Relaxed structures: Fm-3m KBr(110) on Pnma SnSe(100)

5 cells of KBr(110) on 8 of SnSe(100), with [1-12] along [010]; the film is strained by +4.6% and −4.3% in the plane and +0.6% along its normal. The learned potential PET-MAD placed the film on the substrate, for up to three pairs of terminations. DFT then relaxed up to 6 Å on each side of the interface, with the rest of the substrate held and the rest of the film rigid, and the same atoms of each slab alone.

The interface (40 Br, 40 K, 64 Se and 64 Sn atoms), relaxed in r2SCAN+rVV10:
208
Lattice="-8.2244 0 0 -4.1122 -18.4323 0 0 0 53.76" pbc="T T F"
Sn -9.268 -14.306 6.985
Sn -5.156 -14.306 6.985
Sn -9.268 -9.698 6.985
Sn -5.156 -9.698 6.985
Sn -9.268 -5.09 6.985
Sn -5.156 -5.09 6.985
Sn -5.156 -0.482 6.985
Sn -1.044 -0.482 6.985
Se -11.324 -16.162 7.29
Se -7.212 -16.162 7.29
Se -7.212 -11.554 7.29
Se -3.1 -11.554 7.29
Se -7.212 -6.946 7.29
Se -3.1 -6.946 7.29
Se -7.212 -2.338 7.29
Se -3.1 -2.338 7.29
Se -9.27 -13.857 9.687
Se -5.158 -13.857 9.687
Se -9.27 -9.249 9.687
Se -5.158 -9.249 9.687
Se -5.158 -4.641 9.687
Se -1.046 -4.641 9.687
Se -5.158 -0.033 9.687
Se -1.046 -0.033 9.687
Sn -11.327 -16.622 9.989
Sn -7.215 -16.622 9.989
Sn -7.215 -12.014 9.989
Sn -3.103 -12.014 9.989
Sn -7.215 -7.406 9.989
Sn -3.103 -7.406 9.989
Sn -7.215 -2.798 9.989
Sn -3.103 -2.798 9.989
Sn -9.252 -15.563 12.749
Sn -5.14 -15.563 12.749
Sn -9.252 -10.956 12.749
Sn -5.14 -10.956 12.749
Sn -9.252 -6.347 12.749
Sn -5.14 -6.347 12.749
Sn -5.14 -1.739 12.749
Sn -1.028 -1.739 12.749
Se -11.309 -18.344 13.084
Se -7.196 -18.344 13.084
Se -7.196 -13.736 13.084
Se -3.084 -13.736 13.084
Se -7.196 -9.128 13.084
Se -3.084 -9.128 13.084
Se -7.196 -4.519 13.084
Se -3.084 -4.519 13.084
Se -9.252 -16.04 15.474
Se -5.14 -16.04 15.474
Se -9.252 -11.432 15.474
Se -5.14 -11.432 15.474
Se -9.252 -6.824 15.474
Se -5.14 -6.824 15.474
Se -5.14 -2.216 15.474
Se -1.028 -2.216 15.474
Sn -11.309 -17.868 15.809
Sn -7.196 -17.868 15.809
Sn -7.196 -13.259 15.809
Sn -3.084 -13.259 15.809
Sn -7.196 -8.651 15.809
Sn -3.084 -8.651 15.809
Sn -7.196 -4.043 15.809
Sn -3.084 -4.043 15.809
Sn -9.252 -14.389 18.492
Sn -5.14 -14.389 18.492
Sn -9.252 -9.781 18.492
Sn -5.14 -9.781 18.492
Sn -9.252 -5.173 18.492
Sn -5.14 -5.173 18.492
Sn -5.14 -0.565 18.492
Sn -1.028 -0.565 18.492
Se -11.309 -16.217 18.827
Se -7.196 -16.217 18.827
Se -7.196 -11.609 18.827
Se -3.084 -11.609 18.827
Se -7.196 -7.001 18.827
Se -3.084 -7.001 18.827
Se -7.196 -2.393 18.827
Se -3.084 -2.393 18.827
Se -9.252 -13.913 21.217
Se -5.14 -13.913 21.217
Se -9.252 -9.305 21.217
Se -5.14 -9.305 21.217
Se -9.252 -4.697 21.217
Se -5.14 -4.697 21.217
Se -5.14 -0.089 21.217
Se -1.028 -0.089 21.217
Sn -11.309 -16.693 21.552
Sn -7.196 -16.693 21.552
Sn -7.196 -12.085 21.552
Sn -3.084 -12.085 21.552
Sn -7.196 -7.477 21.552
Sn -3.084 -7.477 21.552
Sn -7.196 -2.869 21.552
Sn -3.084 -2.869 21.552
Sn -9.257 -15.617 24.238
Sn -5.093 -15.589 24.29
Sn -5.156 -11.038 24.336
Sn -9.257 -6.413 24.334
Sn -1.019 -1.774 24.272
Sn -9.205 -10.994 24.356
Sn -5.108 -6.395 24.368
Sn -5.092 -1.792 24.365
Se -11.284 -13.762 24.489
Se -11.283 -18.361 24.599
Se -7.177 -18.388 24.587
Se -7.18 -13.772 24.584
Se -3.087 -9.189 24.575
Se -7.176 -4.574 24.59
Se -3.066 -4.537 24.638
Se -7.174 -9.153 24.691
Se -9.216 -16.038 26.942
Se -5.117 -11.48 27.035
Se -9.283 -6.854 27.033
Se -0.966 -2.221 26.978
Se -5.129 -16.078 27.058
Se -9.236 -11.52 27.085
Se -5.112 -6.879 27.108
Se -5.125 -2.238 27.117
Sn -11.236 -17.842 27.23
Sn -7.15 -13.348 27.225
Sn -3.121 -8.815 27.228
Sn -3.055 -13.417 27.309
Sn -7.214 -4.154 27.261
Sn -2.972 -4.037 27.348
Sn -7.241 -17.99 27.36
Sn -7.185 -8.659 27.432
K -5.621 -15.326 30.349
K -7.945 -11.469 30.35
Br -8.452 -17.257 30.373
Br -10.875 -13.41 30.428
Br -5.08 -9.665 30.45
K -4.936 -4.503 30.379
K -7.526 -0.922 30.379
K -2.256 -7.891 30.494
Br -7.693 -6.241 30.472
Br -2.15 -2.654 30.458
Br -4.41 -17.259 32.636
K -9.727 -15.394 32.648
Br -6.839 -13.486 32.659
K -3.944 -11.626 32.697
Br -9.293 -9.828 32.73
K -8.969 -4.38 32.728
Br -6.103 -2.549 32.692
K -3.237 -0.687 32.695
K -6.43 -8.003 32.759
Br -3.595 -6.158 32.764
Br -8.514 -17.231 35.086
K -5.636 -15.388 35.086
Br -10.982 -13.545 35.086
K -8.103 -11.702 35.086
Br -5.225 -9.858 35.086
K -2.346 -8.015 35.086
Br -7.692 -6.172 35.086
K -4.813 -4.329 35.086
Br -1.935 -2.486 35.086
K -7.281 -0.642 35.086
Br -4.402 -17.231 37.413
K -9.748 -15.388 37.413
Br -6.87 -13.545 37.413
K -3.991 -11.702 37.413
Br -9.337 -9.858 37.413
K -6.458 -8.015 37.413
Br -3.58 -6.172 37.413
K -8.926 -4.329 37.413
Br -6.047 -2.486 37.413
K -3.169 -0.642 37.413
Br -8.514 -17.231 39.74
K -5.636 -15.388 39.74
Br -10.982 -13.545 39.74
K -8.103 -11.702 39.74
Br -5.225 -9.858 39.74
K -2.346 -8.015 39.74
Br -7.692 -6.172 39.74
K -4.813 -4.329 39.74
Br -1.935 -2.486 39.74
K -7.281 -0.642 39.74
Br -4.402 -17.231 42.067
K -9.748 -15.388 42.067
Br -6.87 -13.545 42.067
K -3.991 -11.702 42.067
Br -9.337 -9.858 42.067
K -6.458 -8.015 42.067
Br -3.58 -6.172 42.067
K -8.926 -4.329 42.067
Br -6.047 -2.486 42.067
K -3.169 -0.642 42.067
Br -8.516 -17.228 44.441
Br -10.983 -13.542 44.441
Br -5.226 -9.855 44.441
Br -7.694 -6.169 44.441
Br -1.937 -2.482 44.441
K -5.626 -15.385 44.477
K -8.093 -11.698 44.477
K -2.336 -8.012 44.477
K -4.804 -4.325 44.477
K -7.271 -0.639 44.477
K -9.75 -15.385 46.709
K -3.993 -11.698 46.709
K -6.46 -8.012 46.709
K -8.927 -4.325 46.709
K -3.17 -0.639 46.709
Br -4.399 -17.236 46.775
Br -6.867 -13.55 46.775
Br -9.334 -9.863 46.775
Br -3.577 -6.177 46.775
Br -6.044 -2.49 46.775

The strained slab of Fm-3m KBr(110) alone (40 Br and 40 K atoms), relaxed in r2SCAN+rVV10:
80
Lattice="-8.2244 0 0 -4.1122 -18.4323 0 0 0 30.24" pbc="T T F"
Br -8.51 -17.236 6.922
Br -10.977 -13.55 6.922
Br -5.22 -9.863 6.922
Br -7.687 -6.177 6.922
Br -1.93 -2.49 6.922
K -5.639 -15.386 6.987
K -8.106 -11.699 6.987
K -2.349 -8.013 6.987
K -4.816 -4.326 6.987
K -7.284 -0.64 6.987
K -9.745 -15.39 9.219
K -3.988 -11.703 9.219
K -6.455 -8.017 9.219
K -8.923 -4.33 9.219
K -3.166 -0.644 9.219
Br -4.404 -17.229 9.255
Br -6.872 -13.542 9.255
Br -9.339 -9.856 9.255
Br -3.582 -6.169 9.255
Br -6.049 -2.483 9.255
Br -8.514 -17.231 11.629
K -5.636 -15.388 11.629
Br -10.982 -13.545 11.629
K -8.103 -11.702 11.629
Br -5.225 -9.858 11.629
K -2.346 -8.015 11.629
Br -7.692 -6.172 11.629
K -4.813 -4.329 11.629
Br -1.935 -2.486 11.629
K -7.281 -0.642 11.629
Br -4.402 -17.231 13.956
K -9.748 -15.388 13.956
Br -6.87 -13.545 13.956
K -3.991 -11.702 13.956
Br -9.337 -9.858 13.956
K -6.458 -8.015 13.956
Br -3.58 -6.172 13.956
K -8.926 -4.329 13.956
Br -6.047 -2.486 13.956
K -3.169 -0.642 13.956
Br -8.514 -17.231 16.283
K -5.636 -15.388 16.283
Br -10.982 -13.545 16.283
K -8.103 -11.702 16.283
Br -5.225 -9.858 16.283
K -2.346 -8.015 16.283
Br -7.692 -6.172 16.283
K -4.813 -4.329 16.283
Br -1.935 -2.486 16.283
K -7.281 -0.642 16.283
Br -4.402 -17.231 18.61
K -9.748 -15.388 18.61
Br -6.87 -13.545 18.61
K -3.991 -11.702 18.61
Br -9.337 -9.858 18.61
K -6.458 -8.015 18.61
Br -3.58 -6.172 18.61
K -8.926 -4.329 18.61
Br -6.047 -2.486 18.61
K -3.169 -0.642 18.61
Br -8.516 -17.228 20.984
K -5.626 -15.385 21.02
Br -10.983 -13.542 20.984
K -8.093 -11.698 21.02
Br -5.226 -9.855 20.984
K -2.336 -8.012 21.02
Br -7.694 -6.169 20.984
K -4.804 -4.325 21.02
Br -1.937 -2.482 20.984
K -7.271 -0.639 21.02
Br -4.399 -17.236 23.318
K -9.75 -15.385 23.252
Br -6.867 -13.55 23.318
K -3.993 -11.698 23.252
Br -9.334 -9.863 23.318
K -6.46 -8.012 23.252
Br -3.577 -6.177 23.318
K -8.927 -4.325 23.252
Br -6.044 -2.49 23.318
K -3.17 -0.639 23.252
